Relaxed structures: Cmcm CrB(021) on Fd-3m MgCu2(111)

6 cells of CrB(021) on 4 of MgCu2(111), with [100] along [1-21]; the film is strained by +1.1% and −2.5% in the plane and +0.5% along its normal. The learned potential PET-MAD placed the film on the substrate, for up to three pairs of terminations. DFT then relaxed up to 6 Å on each side of the interface, with the rest of the substrate held and the rest of the film rigid, and the same atoms of each slab alone.

The interface (60 B, 60 Cr, 48 Cu and 24 Mg atoms), relaxed in r2SCAN+rVV10:
192
Lattice="0 8.4994 0 -9.8142 0 0 0 0 35.84" pbc="T T F"
Mg -4.91 0 6.875
Mg -0.003 0 6.875
Mg -7.364 4.249 6.875
Mg -2.457 4.249 6.875
Cu -4.908 2.834 7.291
Cu -0.001 2.834 7.291
Cu -7.362 7.084 7.291
Cu -2.455 7.084 7.291
Mg -7.362 1.415 7.805
Mg -2.455 1.415 7.805
Mg -4.909 5.665 7.805
Mg -0.002 5.665 7.805
Cu -4.909 1.418 9.284
Cu -0.002 1.418 9.284
Cu -8.59 3.542 9.284
Cu -6.136 3.538 9.283
Cu -3.683 3.542 9.284
Cu -1.228 3.538 9.283
Cu -7.362 5.667 9.284
Cu -2.455 5.667 9.284
Cu -8.589 7.788 9.283
Cu -6.136 7.792 9.284
Cu -3.682 7.788 9.283
Cu -1.229 7.792 9.284
Mg -7.361 1.416 10.801
Mg -2.454 1.416 10.801
Mg -4.908 5.665 10.801
Mg -0.001 5.665 10.801
Cu -4.908 -0.001 11.273
Cu -0.001 -0.001 11.273
Cu -7.362 4.249 11.273
Cu -2.454 4.249 11.273
Mg -4.907 2.833 11.756
Mg 0 2.833 11.756
Mg -7.361 7.083 11.756
Mg -2.454 7.083 11.756
Cu -3.647 0.672 13.235
Cu -2.433 2.803 13.219
Cu -3.714 4.971 13.212
Cu -4.937 7.098 13.171
Cu -8.583 0.703 13.311
Cu -6.169 0.683 13.262
Cu -1.215 0.701 13.291
Cu -7.392 2.824 13.289
Cu -1.213 4.949 13.32
Cu -9.802 7.049 13.338
Cu -8.605 4.917 13.416
Cu -6.137 4.928 13.369
Mg -4.91 2.67 14.472
Mg -2.42 7.103 14.783
Mg -0.044 2.806 14.859
Mg -7.341 6.924 14.88
Cu -4.777 6.026 15.209
Cu -2.482 1.402 15.316
Cu -7.272 1.452 15.349
Mg -2.612 4.208 15.442
Mg -4.903 0.113 15.589
Cu -0.122 5.634 15.571
Mg -0.015 8.463 15.626
Cu -5.265 4.138 16.298
Mg -7.986 4.16 16.703
Cu -3.586 2.536 17.286
Cu -3.533 5.768 17.349
Cu -8.483 6.939 17.323
Cu -3.073 8.409 17.293
Cu -8.521 1.406 17.378
Cu -6.543 8.411 17.447
Cu -1.233 1.479 17.538
Cu -1.227 6.887 17.531
Cu -6.165 2.413 17.58
Cu -1.246 4.16 17.58
Cu -6.129 5.905 17.584
B -4.857 0.913 18.301
B -9.717 2.816 18.342
B -4.872 4.163 18.275
B -9.691 5.517 18.254
B -4.852 7.415 18.307
B -9.798 8.416 18.311
B -3.158 4.16 18.803
B -8.032 5.559 18.838
B -3.139 1.298 18.896
B -8.036 2.783 18.852
B -3.14 7.049 18.899
B -8.107 8.41 18.886
Cr -6.614 4.169 19.644
Cr -6.626 1.305 19.723
Cr -1.716 2.76 19.703
Cr -1.716 5.579 19.697
Cr -6.622 7.033 19.71
Cr -1.699 8.417 19.703
Cr -4.447 2.717 19.797
Cr -4.442 5.612 19.82
Cr -9.348 1.341 19.874
Cr -9.336 4.175 19.859
Cr -9.352 6.988 19.863
Cr -4.385 8.42 20.03
B -3.029 1.354 20.648
B -7.941 2.753 20.614
B -3.073 4.167 20.601
B -7.941 5.589 20.604
B -3.028 6.985 20.646
B -7.972 8.414 20.647
B -1.366 1.341 21.206
B -6.274 2.755 21.183
B -1.384 4.171 21.192
B -6.277 5.583 21.183
B -1.365 6.995 21.205
B -6.294 8.417 21.226
Cr -4.896 1.336 21.994
Cr -9.8 2.758 21.983
Cr -4.891 4.169 21.959
Cr -9.798 5.581 21.985
Cr -4.895 6.999 21.993
Cr -9.799 8.417 21.988
Cr -7.622 1.342 22.189
Cr -2.711 2.759 22.188
Cr -7.616 4.171 22.163
Cr -2.711 5.579 22.186
Cr -7.623 6.995 22.186
Cr -2.695 8.418 22.197
B -1.312 1.339 22.972
B -6.222 2.758 22.962
B -1.313 4.168 22.964
B -6.221 5.577 22.962
B -1.312 6.996 22.972
B -6.226 8.417 22.979
B -9.44 1.336 23.531
B -4.533 2.753 23.531
B -9.44 4.17 23.531
B -4.533 5.586 23.531
B -9.44 7.003 23.531
B -4.533 8.419 23.531
Cr -3.146 1.339 24.317
Cr -8.053 2.756 24.317
Cr -3.146 4.172 24.317
Cr -8.053 5.589 24.317
Cr -3.146 7.005 24.317
Cr -8.053 8.422 24.317
Cr -5.862 1.331 24.522
Cr -0.955 2.747 24.522
Cr -5.862 4.164 24.522
Cr -0.955 5.58 24.522
Cr -5.862 6.997 24.522
Cr -0.955 8.414 24.522
B -9.382 1.334 25.297
B -4.475 2.751 25.297
B -9.382 4.167 25.297
B -4.475 5.584 25.297
B -9.382 7 25.297
B -4.475 8.417 25.297
B -7.674 1.335 25.849
B -2.767 2.752 25.849
B -7.674 4.169 25.849
B -2.767 5.585 25.849
B -7.674 7.002 25.849
B -2.767 8.418 25.849
Cr -1.391 1.335 26.654
Cr -6.298 2.752 26.654
Cr -1.391 4.168 26.654
Cr -6.298 5.585 26.654
Cr -1.391 7.002 26.654
Cr -6.298 8.418 26.654
Cr -4.144 1.335 26.866
Cr -9.051 2.752 26.866
Cr -4.144 4.168 26.866
Cr -9.051 5.585 26.866
Cr -4.144 7.001 26.866
Cr -9.051 8.418 26.866
B -7.596 1.333 27.606
B -2.689 2.75 27.606
B -7.596 4.167 27.606
B -2.689 5.583 27.606
B -7.596 7 27.606
B -2.689 8.416 27.606
B -5.976 1.334 28.358
B -1.069 2.75 28.358
B -5.976 4.167 28.358
B -1.069 5.583 28.358
B -5.976 7 28.358
B -1.069 8.416 28.358
Cr -9.401 1.334 28.832
Cr -4.494 2.751 28.832
Cr -9.401 4.167 28.832
Cr -4.494 5.584 28.832
Cr -9.401 7 28.832
Cr -4.494 8.417 28.832
Cr -2.55 1.331 29.064
Cr -7.457 2.748 29.064
Cr -2.55 4.165 29.064
Cr -7.457 5.581 29.064
Cr -2.55 6.998 29.064
Cr -7.457 8.414 29.064

The strained slab of Cmcm CrB(021) alone (60 B and 60 Cr atoms), relaxed in r2SCAN+rVV10:
120
Lattice="0 8.4994 0 -9.8142 0 0 0 0 24" pbc="T T F"
B -4.906 1.342 6.715
B -9.813 2.758 6.715
B -4.906 4.175 6.715
B -9.813 5.591 6.715
B -4.906 7.008 6.715
B -9.813 8.425 6.715
B -3.225 1.342 7.045
B -8.132 2.758 7.045
B -3.225 4.175 7.045
B -8.133 5.591 7.045
B -3.225 7.008 7.045
B -8.133 8.425 7.045
Cr -6.641 1.342 7.795
Cr -1.734 2.758 7.795
Cr -6.641 4.175 7.795
Cr -1.734 5.591 7.795
Cr -6.641 7.008 7.795
Cr -1.734 8.425 7.795
Cr -9.334 1.342 8.069
Cr -4.427 2.758 8.069
Cr -9.334 4.175 8.069
Cr -4.427 5.592 8.069
Cr -9.334 7.008 8.069
Cr -4.427 8.425 8.069
B -3.022 1.342 8.798
B -7.93 2.758 8.798
B -3.022 4.175 8.798
B -7.93 5.592 8.798
B -3.022 7.008 8.798
B -7.93 8.425 8.798
B -1.358 1.342 9.343
B -6.265 2.758 9.343
B -1.358 4.175 9.343
B -6.265 5.591 9.343
B -1.358 7.008 9.343
B -6.265 8.425 9.343
Cr -4.87 1.342 10.179
Cr -9.777 2.758 10.179
Cr -4.87 4.175 10.179
Cr -9.777 5.591 10.179
Cr -4.87 7.008 10.179
Cr -9.777 8.425 10.179
Cr -7.599 1.342 10.359
Cr -2.692 2.758 10.359
Cr -7.599 4.175 10.359
Cr -2.692 5.592 10.359
Cr -7.599 7.008 10.359
Cr -2.692 8.425 10.359
B -1.3 1.341 11.133
B -6.207 2.757 11.133
B -1.3 4.174 11.133
B -6.207 5.59 11.133
B -1.3 7.007 11.133
B -6.207 8.423 11.133
B -9.434 1.343 11.703
B -4.527 2.759 11.703
B -9.434 4.176 11.703
B -4.527 5.593 11.703
B -9.434 7.009 11.703
B -4.527 8.426 11.703
Cr -3.14 1.346 12.488
Cr -8.047 2.762 12.488
Cr -3.14 4.179 12.488
Cr -8.047 5.595 12.488
Cr -3.14 7.012 12.488
Cr -8.047 8.428 12.488
Cr -5.856 1.337 12.694
Cr -0.949 2.754 12.694
Cr -5.856 4.17 12.694
Cr -0.949 5.587 12.694
Cr -5.856 7.003 12.694
Cr -0.949 8.42 12.694
B -9.376 1.341 13.468
B -4.469 2.757 13.468
B -9.376 4.174 13.468
B -4.469 5.59 13.468
B -9.376 7.007 13.468
B -4.469 8.424 13.468
B -7.668 1.342 14.021
B -2.761 2.758 14.021
B -7.668 4.175 14.021
B -2.761 5.592 14.021
B -7.668 7.008 14.021
B -2.761 8.425 14.021
Cr -1.385 1.342 14.825
Cr -6.292 2.758 14.825
Cr -1.385 4.175 14.825
Cr -6.292 5.591 14.825
Cr -1.385 7.008 14.825
Cr -6.292 8.425 14.825
Cr -4.138 1.341 15.038
Cr -9.045 2.758 15.038
Cr -4.138 4.175 15.038
Cr -9.045 5.591 15.038
Cr -4.138 7.008 15.038
Cr -9.045 8.424 15.038
B -7.59 1.34 15.777
B -2.683 2.756 15.777
B -7.59 4.173 15.777
B -2.683 5.59 15.777
B -7.59 7.006 15.777
B -2.683 8.423 15.777
B -5.97 1.34 16.53
B -1.063 2.756 16.53
B -5.97 4.173 16.53
B -1.063 5.59 16.53
B -5.97 7.006 16.53
B -1.063 8.423 16.53
Cr -9.395 1.34 17.003
Cr -4.488 2.757 17.003
Cr -9.395 4.174 17.003
Cr -4.488 5.59 17.003
Cr -9.395 7.007 17.003
Cr -4.488 8.423 17.003
Cr -2.544 1.338 17.235
Cr -7.451 2.755 17.235
Cr -2.544 4.171 17.235
Cr -7.451 5.588 17.235
Cr -2.544 7.004 17.235
Cr -7.451 8.421 17.235

The interface (60 B, 60 Cr, 48 Cu and 24 Mg atoms), relaxed in r2SCAN+rVV10:
192
Lattice="0 8.4994 0 -9.8142 0 0 0 0 35.84" pbc="T T F"
Mg -4.91 0 6.609
Mg -0.003 0 6.609
Mg -7.364 4.249 6.609
Mg -2.457 4.249 6.609
Cu -4.908 2.834 7.026
Cu -0.001 2.834 7.026
Cu -7.362 7.084 7.026
Cu -2.455 7.084 7.026
Mg -7.362 1.415 7.54
Mg -2.455 1.415 7.54
Mg -4.909 5.665 7.54
Mg -0.002 5.665 7.54
Cu -4.909 1.418 9.018
Cu -0.002 1.418 9.018
Cu -8.59 3.542 9.019
Cu -6.136 3.538 9.017
Cu -3.683 3.542 9.019
Cu -1.228 3.538 9.017
Cu -7.362 5.667 9.018
Cu -2.455 5.667 9.018
Cu -8.589 7.788 9.017
Cu -6.136 7.792 9.019
Cu -3.682 7.788 9.017
Cu -1.229 7.792 9.019
Mg -7.361 1.416 10.536
Mg -2.454 1.416 10.536
Mg -4.908 5.665 10.536
Mg -0.001 5.665 10.536
Cu -4.908 -0.001 11.008
Cu -0.001 -0.001 11.008
Cu -7.362 4.249 11.008
Cu -2.454 4.249 11.008
Mg -4.907 2.833 11.491
Mg 0 2.833 11.491
Mg -7.361 7.083 11.491
Mg -2.454 7.083 11.491
Cu -8.586 0.731 13.008
Cu -6.139 0.705 12.977
Cu -3.676 0.704 12.964
Cu -1.242 0.728 12.988
Cu -7.376 2.848 13.021
Cu -2.457 2.842 13.025
Cu -3.679 4.934 12.992
Cu -8.596 4.972 13.047
Cu -6.148 4.961 13.009
Cu -4.903 7.048 12.957
Cu -0.017 7.088 13.013
Cu -1.211 4.934 13.054
Mg -4.991 2.845 14.538
Mg -2.4 6.947 14.5
Mg -7.364 7.161 14.465
Mg -9.788 2.863 14.581
Cu -7.276 1.411 15.024
Cu -2.544 1.424 14.995
Cu -4.873 5.573 14.997
Cu -9.8 5.741 15.129
Mg -4.826 8.286 15.272
Mg -0.106 0.066 15.371
Mg -7.483 4.508 15.594
Mg -2.404 4.046 15.755
Cu -2.799 0.001 16.876
Cu -4.471 1.747 16.931
Cu -3.417 6.12 16.884
Cu -8.404 7.058 16.922
Cu -8.659 1.73 16.96
Cu -6.532 2.768 17.039
Cu -6.524 0.225 17.071
Cu -1.243 1.859 17.078
Cu -4.778 4.227 17.061
Cu -0.068 4.174 17.142
Cu -6.057 6.25 17.05
Cu -1.028 6.807 17.091
B -8.227 0.171 18.34
B -3.028 1.606 18.303
B -8.171 3.184 18.32
B -3.17 4.422 18.315
B -8.141 5.689 18.356
B -3.118 7.277 18.424
Cr -6.63 4.429 19.13
Cr -4.491 0.179 19.238
Cr -1.692 0.167 19.195
Cr -6.711 1.587 19.156
Cr -1.733 3.05 19.196
Cr -1.762 5.804 19.194
Cr -6.734 7.26 19.153
Cr -4.475 2.993 19.296
Cr -4.503 5.848 19.306
Cr -9.416 7.222 19.349
Cr -9.428 1.625 19.358
Cr -9.389 4.434 19.503
B -3.103 1.581 20.049
B -8.059 0.181 20.079
B -8.009 3.012 20.07
B -3.138 4.422 20.072
B -8.009 5.84 20.095
B -3.126 7.265 20.109
B -6.338 0.174 20.636
B -6.326 3.005 20.64
B -6.329 5.849 20.65
B -1.429 1.6 20.679
B -1.452 4.431 20.707
B -1.429 7.245 20.683
Cr -0.021 0.175 21.422
Cr -4.931 1.585 21.385
Cr -0.026 3.014 21.439
Cr -4.928 4.426 21.399
Cr -0.028 5.841 21.441
Cr -4.938 7.261 21.397
Cr -2.739 0.18 21.653
Cr -7.651 1.594 21.652
Cr -2.754 3.002 21.652
Cr -7.637 4.423 21.657
Cr -2.749 5.843 21.67
Cr -7.651 7.263 21.659
B -6.259 0.177 22.411
B -1.358 1.589 22.436
B -6.256 3.002 22.416
B -1.366 4.422 22.448
B -6.258 5.845 22.421
B -1.358 7.262 22.439
B -4.57 0.177 22.974
B -9.476 1.589 22.988
B -4.571 3.005 22.975
B -9.477 4.426 22.992
B -4.573 5.845 22.977
B -9.476 7.263 22.989
Cr -8.087 0.18 23.772
Cr -3.18 1.597 23.772
Cr -8.087 3.013 23.772
Cr -3.18 4.43 23.772
Cr -8.087 5.846 23.772
Cr -3.18 7.263 23.772
Cr -0.988 0.172 23.978
Cr -5.895 1.588 23.978
Cr -0.988 3.005 23.978
Cr -5.895 4.421 23.978
Cr -0.988 5.838 23.978
Cr -5.895 7.255 23.978
B -4.511 0.176 24.76
B -9.418 1.592 24.76
B -4.511 3.009 24.76
B -9.418 4.425 24.76
B -4.511 5.842 24.76
B -9.418 7.258 24.76
B -2.826 0.177 25.315
B -7.733 1.593 25.315
B -2.826 3.01 25.315
B -7.733 4.427 25.315
B -2.826 5.843 25.315
B -7.733 7.26 25.315
Cr -6.348 0.177 26.069
Cr -1.44 1.593 26.069
Cr -6.348 3.01 26.069
Cr -1.44 4.426 26.069
Cr -6.348 5.843 26.069
Cr -1.44 7.26 26.069
Cr -9.057 0.176 26.313
Cr -4.15 1.592 26.313
Cr -9.057 3.009 26.313
Cr -4.15 4.425 26.313
Cr -9.057 5.842 26.313
Cr -4.15 7.258 26.313
B -2.752 0.175 27.087
B -7.66 1.591 27.087
B -2.752 3.008 27.087
B -7.66 4.425 27.087
B -2.752 5.841 27.087
B -7.66 7.258 27.087
B -1.051 0.176 27.6
B -5.958 1.592 27.6
B -1.051 3.009 27.6
B -5.958 4.426 27.6
B -1.051 5.842 27.6
B -5.958 7.259 27.6
Cr -4.602 0.176 28.415
Cr -9.51 1.592 28.415
Cr -4.602 3.009 28.415
Cr -9.51 4.425 28.415
Cr -4.602 5.842 28.415
Cr -9.51 7.258 28.415
Cr -7.291 0.174 28.594
Cr -2.384 1.591 28.594
Cr -7.291 3.007 28.594
Cr -2.384 4.424 28.594
Cr -7.291 5.84 28.594
Cr -2.384 7.257 28.594
B -0.966 0.175 29.311
B -5.873 1.591 29.311
B -0.966 3.008 29.311
B -5.873 4.425 29.311
B -0.966 5.841 29.311
B -5.873 7.258 29.311

The strained slab of Cmcm CrB(021) alone (60 B and 60 Cr atoms), relaxed in r2SCAN+rVV10:
120
Lattice="0 8.4994 0 -9.8142 0 0 0 0 24" pbc="T T F"
B -8.152 0.174 6.548
B -3.245 1.591 6.548
B -8.152 3.007 6.548
B -3.245 4.424 6.548
B -8.152 5.84 6.548
B -3.245 7.257 6.548
Cr -1.832 0.175 7.274
Cr -6.739 1.591 7.274
Cr -1.832 3.008 7.274
Cr -6.739 4.424 7.274
Cr -1.832 5.841 7.274
Cr -6.739 7.257 7.274
Cr -4.505 0.174 7.443
Cr -9.412 1.591 7.443
Cr -4.505 3.007 7.443
Cr -9.412 4.424 7.443
Cr -4.505 5.84 7.443
Cr -9.412 7.257 7.443
B -8.059 0.175 8.259
B -3.152 1.591 8.259
B -8.059 3.008 8.259
B -3.152 4.424 8.259
B -8.059 5.841 8.259
B -3.152 7.258 8.259
B -6.356 0.174 8.776
B -1.449 1.591 8.776
B -6.356 3.007 8.776
B -1.449 4.424 8.776
B -6.356 5.841 8.776
B -1.449 7.257 8.776
Cr -0.057 0.174 9.537
Cr -4.964 1.591 9.537
Cr -0.057 3.007 9.537
Cr -4.964 4.424 9.537
Cr -0.057 5.84 9.537
Cr -4.964 7.257 9.537
Cr -2.758 0.175 9.797
Cr -7.665 1.591 9.797
Cr -2.758 3.008 9.797
Cr -7.665 4.424 9.797
Cr -2.758 5.841 9.797
Cr -7.665 7.258 9.797
B -6.278 0.174 10.549
B -1.37 1.59 10.549
B -6.278 3.007 10.549
B -1.37 4.423 10.549
B -6.277 5.84 10.549
B -1.37 7.256 10.549
B -4.595 0.175 11.108
B -9.502 1.591 11.108
B -4.595 3.008 11.108
B -9.502 4.424 11.108
B -4.595 5.841 11.108
B -9.502 7.258 11.108
Cr -8.109 0.179 11.899
Cr -3.202 1.596 11.899
Cr -8.109 3.012 11.899
Cr -3.202 4.429 11.899
Cr -8.109 5.845 11.899
Cr -3.202 7.262 11.899
Cr -1.01 0.171 12.105
Cr -5.918 1.587 12.105
Cr -1.01 3.004 12.105
Cr -5.918 4.42 12.105
Cr -1.01 5.837 12.105
Cr -5.918 7.253 12.105
B -4.534 0.174 12.887
B -9.441 1.591 12.887
B -4.534 3.008 12.887
B -9.441 4.424 12.887
B -4.534 5.841 12.887
B -9.441 7.257 12.887
B -2.848 0.176 13.441
B -7.756 1.592 13.441
B -2.848 3.009 13.441
B -7.756 4.426 13.441
B -2.848 5.842 13.441
B -7.756 7.259 13.441
Cr -6.37 0.176 14.196
Cr -1.463 1.592 14.196
Cr -6.37 3.009 14.196
Cr -1.463 4.425 14.196
Cr -6.37 5.842 14.196
Cr -1.463 7.258 14.196
Cr -9.079 0.175 14.44
Cr -4.172 1.591 14.44
Cr -9.079 3.008 14.44
Cr -4.172 4.424 14.44
Cr -9.079 5.841 14.44
Cr -4.172 7.257 14.44
B -2.775 0.174 15.214
B -7.682 1.59 15.214
B -2.775 3.007 15.214
B -7.682 4.423 15.214
B -2.775 5.84 15.214
B -7.682 7.257 15.214
B -1.073 0.175 15.727
B -5.98 1.591 15.727
B -1.073 3.008 15.727
B -5.98 4.424 15.727
B -1.073 5.841 15.727
B -5.98 7.258 15.727
Cr -4.625 0.174 16.542
Cr -9.532 1.591 16.542
Cr -4.625 3.008 16.542
Cr -9.532 4.424 16.542
Cr -4.625 5.841 16.542
Cr -9.532 7.257 16.542
Cr -7.313 0.173 16.721
Cr -2.406 1.589 16.721
Cr -7.313 3.006 16.721
Cr -2.406 4.423 16.721
Cr -7.313 5.839 16.721
Cr -2.406 7.256 16.721
B -0.988 0.174 17.437
B -5.895 1.59 17.437
B -0.988 3.007 17.437
B -5.895 4.423 17.437
B -0.988 5.84 17.437
B -5.895 7.257 17.437

The interface (60 B, 60 Cr, 48 Cu and 24 Mg atoms), relaxed in r2SCAN+rVV10:
192
Lattice="0 8.4994 0 -9.8142 0 0 0 0 35.84" pbc="T T F"
Cu -7.363 0.022 7.026
Cu -2.456 0.022 7.026
Cu -8.572 2.114 7.027
Cu -6.153 2.115 7.027
Cu -3.665 2.114 7.027
Cu -1.246 2.115 7.027
Cu -4.91 4.271 7.026
Cu -0.003 4.271 7.026
Cu -8.607 6.364 7.027
Cu -6.118 6.364 7.027
Cu -3.7 6.364 7.027
Cu -1.211 6.364 7.027
Mg -7.362 4.248 8.317
Mg -2.455 4.248 8.317
Mg -4.908 8.498 8.317
Mg -0.001 8.498 8.317
Cu -4.908 2.834 8.94
Cu -0.001 2.834 8.94
Cu -7.361 7.084 8.94
Cu -2.454 7.084 8.94
Mg -7.361 1.415 9.441
Mg -2.453 1.415 9.441
Mg -4.907 5.664 9.441
Mg 0 5.664 9.441
Cu -4.907 1.415 10.909
Cu 0.001 1.415 10.909
Cu -8.584 3.544 10.908
Cu -6.136 3.543 10.91
Cu -3.677 3.544 10.908
Cu -1.228 3.543 10.91
Cu -7.36 5.664 10.909
Cu -2.453 5.664 10.909
Cu -8.589 7.793 10.91
Cu -6.13 7.794 10.908
Cu -3.682 7.793 10.91
Cu -1.223 7.794 10.908
Mg -7.369 1.381 12.381
Mg -2.457 1.428 12.396
Mg -9.809 5.623 12.395
Mg -4.908 5.68 12.416
Cu -7.355 4.238 12.924
Cu -2.452 4.24 12.902
Cu -4.91 8.467 12.873
Cu -0.005 8.472 12.906
Mg -9.809 2.788 13.413
Mg -4.931 2.851 13.497
Mg -7.373 7.027 13.487
Mg -2.433 7.087 13.521
Cu -6.234 0.659 14.73
Cu -3.647 0.769 14.738
Cu -7.361 2.725 14.841
Cu -1.161 4.88 14.837
Cu -3.692 5.062 14.809
Cu -9.797 6.938 14.793
Cu -8.594 0.645 14.894
Cu -1.264 0.687 14.881
Cu -2.529 2.874 14.945
Cu -6.128 4.993 14.924
Cu -4.879 7.141 14.927
Cu -8.586 4.857 14.955
Mg -0.109 2.492 16.386
Mg -4.794 3.58 16.657
Mg -7.322 6.623 16.707
Mg -4.947 0.778 16.84
Mg -2.572 7.931 16.928
Mg -9.654 8.053 16.967
Mg -2.469 5.012 17.088
Mg -7.51 3.701 17.157
Cu -9.71 5.137 17.205
Cu -4.777 6.44 17.248
Cu -7.482 0.963 17.296
Cu -2.609 2.175 17.325
B -1.155 1.014 18.253
B -6.064 2.236 18.252
B -1.18 3.526 18.265
B -6.07 5.106 18.263
B -1.16 6.538 18.256
B -6.112 7.926 18.272
B -9.288 0.964 18.694
B -4.386 2.247 18.66
B -9.316 3.633 18.713
B -4.387 5.04 18.72
B -9.293 6.533 18.719
B -4.402 7.938 18.716
Cr -2.919 0.844 19.513
Cr -7.814 2.276 19.539
Cr -2.932 3.662 19.511
Cr -7.84 5.106 19.477
Cr -2.933 6.511 19.461
Cr -7.855 7.943 19.477
Cr -5.647 3.672 19.738
Cr -0.737 5.093 19.725
Cr -0.737 7.957 19.721
Cr -5.638 0.839 19.756
Cr -0.714 2.277 19.839
Cr -5.635 6.503 19.758
B -9.147 0.846 20.468
B -4.252 2.257 20.458
B -9.139 3.7 20.477
B -4.235 5.09 20.469
B -9.156 6.521 20.468
B -4.237 7.923 20.47
B -7.487 0.838 21.035
B -2.592 2.26 21.043
B -7.484 3.705 21.036
B -2.575 5.101 21.018
B -7.488 6.517 21.014
B -2.576 7.916 21.023
Cr -6.099 2.266 21.848
Cr -6.095 5.101 21.84
Cr -1.189 6.516 21.829
Cr -6.097 7.927 21.846
Cr -1.193 0.847 21.852
Cr -1.194 3.683 21.85
Cr -3.922 0.843 22.021
Cr -8.821 2.269 22.027
Cr -3.923 3.68 22.023
Cr -8.829 5.106 22.027
Cr -3.918 6.51 22.02
Cr -8.826 7.93 22.023
B -7.434 0.845 22.814
B -2.53 2.263 22.817
B -7.433 3.684 22.814
B -2.527 5.098 22.809
B -7.433 6.514 22.807
B -2.527 7.926 22.809
B -5.744 0.849 23.38
B -0.837 2.266 23.38
B -5.744 3.682 23.38
B -0.837 5.099 23.38
B -5.744 6.516 23.38
B -0.837 7.932 23.38
Cr -9.265 0.852 24.165
Cr -4.358 2.269 24.165
Cr -9.265 3.685 24.165
Cr -4.358 5.102 24.165
Cr -9.265 6.519 24.165
Cr -4.358 7.935 24.165
Cr -2.166 0.844 24.371
Cr -7.073 2.26 24.371
Cr -2.166 3.677 24.371
Cr -7.073 5.093 24.371
Cr -2.166 6.51 24.371
Cr -7.073 7.927 24.371
B -5.686 0.847 25.145
B -0.779 2.264 25.145
B -5.686 3.68 25.145
B -0.779 5.097 25.145
B -5.686 6.513 25.145
B -0.779 7.93 25.145
B -3.978 0.849 25.698
B -8.885 2.265 25.698
B -3.978 3.682 25.698
B -8.885 5.098 25.698
B -3.978 6.515 25.698
B -8.885 7.931 25.698
Cr -7.509 0.848 26.502
Cr -2.602 2.265 26.502
Cr -7.509 3.681 26.502
Cr -2.602 5.098 26.502
Cr -7.509 6.514 26.502
Cr -2.602 7.931 26.502
Cr -0.448 0.848 26.715
Cr -5.355 2.264 26.715
Cr -0.448 3.681 26.715
Cr -5.355 5.098 26.715
Cr -0.448 6.514 26.715
Cr -5.355 7.931 26.715
B -3.9 0.846 27.454
B -8.807 2.263 27.454
B -3.9 3.679 27.454
B -8.807 5.096 27.454
B -3.9 6.513 27.454
B -8.807 7.929 27.454
B -2.28 0.846 28.207
B -7.187 2.263 28.207
B -2.28 3.68 28.207
B -7.187 5.096 28.207
B -2.28 6.513 28.207
B -7.187 7.929 28.207
Cr -5.705 0.847 28.68
Cr -0.798 2.264 28.68
Cr -5.705 3.68 28.68
Cr -0.798 5.097 28.68
Cr -5.705 6.513 28.68
Cr -0.798 7.93 28.68
Cr -8.668 0.845 28.913
Cr -3.761 2.261 28.913
Cr -8.668 3.678 28.913
Cr -3.761 5.094 28.913
Cr -8.668 6.511 28.913
Cr -3.761 7.927 28.913
